Relaxed structures: Ti6CO2

In Ti6CO2, every Ti atom was replaced by V, Zr, Sn or Hf. Each began in the structure of Ti6CO2, and the atoms and the lattice relaxed within its symmetry.

Ti6CO2 (P-31m), relaxed in PBEsol (our DFT code):
{"group": "P-31m", "cell": {"a": 5.143, "c": 4.751}, "sites": [["C", "1a", 0, 0, 0], ["O", "2d", "1/3", "2/3", 0.5], ["Ti", "6k", 0, 0.3344, 0.2469]]}

Ti6CO2 (P-31m), relaxed in LDA (Quantum ESPRESSO):
{"group": "P-31m", "cell": {"a": 5.099, "c": 4.708}, "sites": [["C", "1a", 0, 0, 0], ["O", "2d", "1/3", "2/3", 0.5], ["Ti", "6k", 0, 0.335, 0.2473]]}

Ti6CO2 (P-31m), relaxed in mBEEF (VASP):
{"group": "P-31m", "cell": {"a": 5.189, "c": 4.768}, "sites": [["C", "1a", 0, 0, 0], ["O", "2d", "1/3", "2/3", 0.5], ["Ti", "6k", 0, 0.3329, 0.2447]]}

Ti6CO2 (P-31m), relaxed in r2SCAN+rVV10 (our DFT code):
{"group": "P-31m", "cell": {"a": 5.172, "c": 4.774}, "sites": [["C", "1a", 0, 0, 0], ["O", "2d", "1/3", "2/3", 0.5], ["Ti", "6k", 0, 0.334, 0.2459]]}

Ti6CO2 (P-31m), relaxed in HSE06 (our DFT code):
{"group": "P-31m", "cell": {"a": 5.162, "c": 4.748}, "sites": [["C", "1a", 0, 0, 0], ["O", "2d", "1/3", "2/3", 0.5], ["Ti", "6k", 0, 0.3337, 0.2446]]}

Ti6CO2 (P-31m), relaxed in HISS (our DFT code):
{"group": "P-31m", "cell": {"a": 5.149, "c": 4.73}, "sites": [["C", "1a", 0, 0, 0], ["O", "2d", "1/3", "2/3", 0.5], ["Ti", "6k", 0, 0.3335, 0.243]]}

V6CO2 (P-31m), relaxed in PBEsol (our DFT code):
{"group": "P-31m", "cell": {"a": 4.87, "c": 4.563}, "sites": [["C", "1a", 0, 0, 0], ["O", "2d", "1/3", "2/3", 0.5], ["V", "6k", 0, 0.3294, 0.2467]]}

V6CO2 (P-31m), relaxed in mBEEF (VASP):
{"group": "P-31m", "cell": {"a": 4.902, "c": 4.595}, "sites": [["C", "1a", 0, 0, 0], ["O", "2d", "1/3", "2/3", 0.5], ["V", "6k", 0, 0.3293, 0.2459]]}

V6CO2 (P-31m), relaxed in r2SCAN+rVV10 (our DFT code):
{"group": "P-31m", "cell": {"a": 4.879, "c": 4.6}, "sites": [["C", "1a", 0, 0, 0], ["O", "2d", "1/3", "2/3", 0.5], ["V", "6k", 0, 0.3289, 0.2458]]}

V6CO2 (P-31m), relaxed in HISS (our DFT code):
{"group": "P-31m", "cell": {"a": 4.813, "c": 4.578}, "sites": [["C", "1a", 0, 0, 0], ["O", "2d", "1/3", "2/3", 0.5], ["V", "6k", 0, 0.3273, 0.2454]]}

Zr6CO2 (P-31m), relaxed in PBEsol (our DFT code):
{"group": "P-31m", "cell": {"a": 5.626, "c": 5.185}, "sites": [["C", "1a", 0, 0, 0], ["O", "2d", "1/3", "2/3", 0.5], ["Zr", "6k", 0, 0.3307, 0.2503]]}

Zr6CO2 (P-31m), relaxed in mBEEF (VASP):
{"group": "P-31m", "cell": {"a": 5.667, "c": 5.209}, "sites": [["C", "1a", 0, 0, 0], ["O", "2d", "1/3", "2/3", 0.5], ["Zr", "6k", 0, 0.3294, 0.2489]]}

Zr6CO2 (P-31m), relaxed in r2SCAN+rVV10 (our DFT code):
{"group": "P-31m", "cell": {"a": 5.669, "c": 5.217}, "sites": [["C", "1a", 0, 0, 0], ["O", "2d", "1/3", "2/3", 0.5], ["Zr", "6k", 0, 0.3303, 0.2499]]}

Zr6CO2 (P-31m), relaxed in HISS (our DFT code):
{"group": "P-31m", "cell": {"a": 5.659, "c": 5.206}, "sites": [["C", "1a", 0, 0, 0], ["O", "2d", "1/3", "2/3", 0.5], ["Zr", "6k", 0, 0.3297, 0.2489]]}

Sn6CO2 (P-31m), unstable to distortion according to a learned potential, relaxed in PBEsol (our DFT code):
{"group": "P-31m", "cell": {"a": 6.34, "c": 5.118}, "sites": [["C", "1a", 0, 0, 0], ["O", "2d", "1/3", "2/3", 0.5], ["Sn", "6k", 0, 0.3202, 0.2538]]}

Sn6CO2 (P-31m), unstable to distortion according to a learned potential, relaxed in mBEEF (VASP):
{"group": "P-31m", "cell": {"a": 6.455, "c": 4.993}, "sites": [["C", "1a", 0, 0, 0], ["O", "2d", "1/3", "2/3", 0.5], ["Sn", "6k", 0, 0.3179, 0.2551]]}

Sn6CO2 (P-31m), unstable to distortion according to a learned potential, relaxed in r2SCAN+rVV10 (our DFT code):
{"group": "P-31m", "cell": {"a": 6.432, "c": 5.008}, "sites": [["C", "1a", 0, 0, 0], ["O", "2d", "1/3", "2/3", 0.5], ["Sn", "6k", 0, 0.3177, 0.2565]]}

Sn6CO2 (P-31m), unstable to distortion according to a learned potential, relaxed in HISS (our DFT code):
{"group": "P-31m", "cell": {"a": 6.363, "c": 5.099}, "sites": [["C", "1a", 0, 0, 0], ["O", "2d", "1/3", "2/3", 0.5], ["Sn", "6k", 0, 0.3155, 0.2581]]}

Hf6CO2 (P-31m), relaxed in PBEsol (our DFT code):
{"group": "P-31m", "cell": {"a": 5.566, "c": 5.114}, "sites": [["C", "1a", 0, 0, 0], ["Hf", "6k", 0, 0.3293, 0.2476], ["O", "2d", "1/3", "2/3", 0.5]]}

Hf6CO2 (P-31m), relaxed in LDA (Quantum ESPRESSO):
{"group": "P-31m", "cell": {"a": 5.511, "c": 5.067}, "sites": [["C", "1a", 0, 0, 0], ["Hf", "6k", 0, 0.3299, 0.2485], ["O", "2d", "1/3", "2/3", 0.5]]}

Hf6CO2 (P-31m), relaxed in mBEEF (VASP):
{"group": "P-31m", "cell": {"a": 5.559, "c": 5.092}, "sites": [["C", "1a", 0, 0, 0], ["Hf", "6k", 0, 0.3282, 0.2466], ["O", "2d", "1/3", "2/3", 0.5]]}

Hf6CO2 (P-31m), relaxed in r2SCAN+rVV10 (our DFT code):
{"group": "P-31m", "cell": {"a": 5.591, "c": 5.127}, "sites": [["C", "1a", 0, 0, 0], ["Hf", "6k", 0, 0.3292, 0.2473], ["O", "2d", "1/3", "2/3", 0.5]]}

Hf6CO2 (P-31m), relaxed in HSE06 (our DFT code):
{"group": "P-31m", "cell": {"a": 5.616, "c": 5.148}, "sites": [["C", "1a", 0, 0, 0], ["Hf", "6k", 0, 0.3286, 0.2475], ["O", "2d", "1/3", "2/3", 0.5]]}

Hf6CO2 (P-31m), relaxed in HISS (our DFT code):
{"group": "P-31m", "cell": {"a": 5.606, "c": 5.14}, "sites": [["C", "1a", 0, 0, 0], ["Hf", "6k", 0, 0.3285, 0.247], ["O", "2d", "1/3", "2/3", 0.5]]}

Zr6CO2 (P-31m), held on the lattice of Ti6CO2, relaxed in r2SCAN (our DFT code):
{"group": "P-31m", "cell": {"a": 5.183, "c": 4.784}, "sites": [["C", "1a", 0, 0, 0], ["O", "2d", "1/3", "2/3", 0.5], ["Zr", "6k", 0, 0.3348, 0.2465]]}

Zr6CO2 (P-31m), held on the lattice of Ti6CO2, relaxed in PBEsol (our DFT code):
{"group": "P-31m", "cell": {"a": 5.143, "c": 4.751}, "sites": [["C", "1a", 0, 0, 0], ["O", "2d", "1/3", "2/3", 0.5], ["Zr", "6k", 0, 0.3357, 0.2466]]}

Zr6CO2 (P-31m), held on the lattice of Ti6CO2, relaxed in mBEEF (VASP):
{"group": "P-31m", "cell": {"a": 5.189, "c": 4.768}, "sites": [["C", "1a", 0, 0, 0], ["O", "2d", "1/3", "2/3", 0.5], ["Zr", "6k", 0, 0.3345, 0.2465]]}

Zr6CO2 (P-31m), held on the lattice of Ti6CO2, relaxed in r2SCAN+rVV10 (our DFT code):
{"group": "P-31m", "cell": {"a": 5.172, "c": 4.774}, "sites": [["C", "1a", 0, 0, 0], ["O", "2d", "1/3", "2/3", 0.5], ["Zr", "6k", 0, 0.335, 0.2464]]}

Zr6CO2 (P-31m), held on the lattice of Ti6CO2, relaxed in HISS (our DFT code):
{"group": "P-31m", "cell": {"a": 5.149, "c": 4.73}, "sites": [["C", "1a", 0, 0, 0], ["O", "2d", "1/3", "2/3", 0.5], ["Zr", "6k", 0, 0.3343, 0.2467]]}
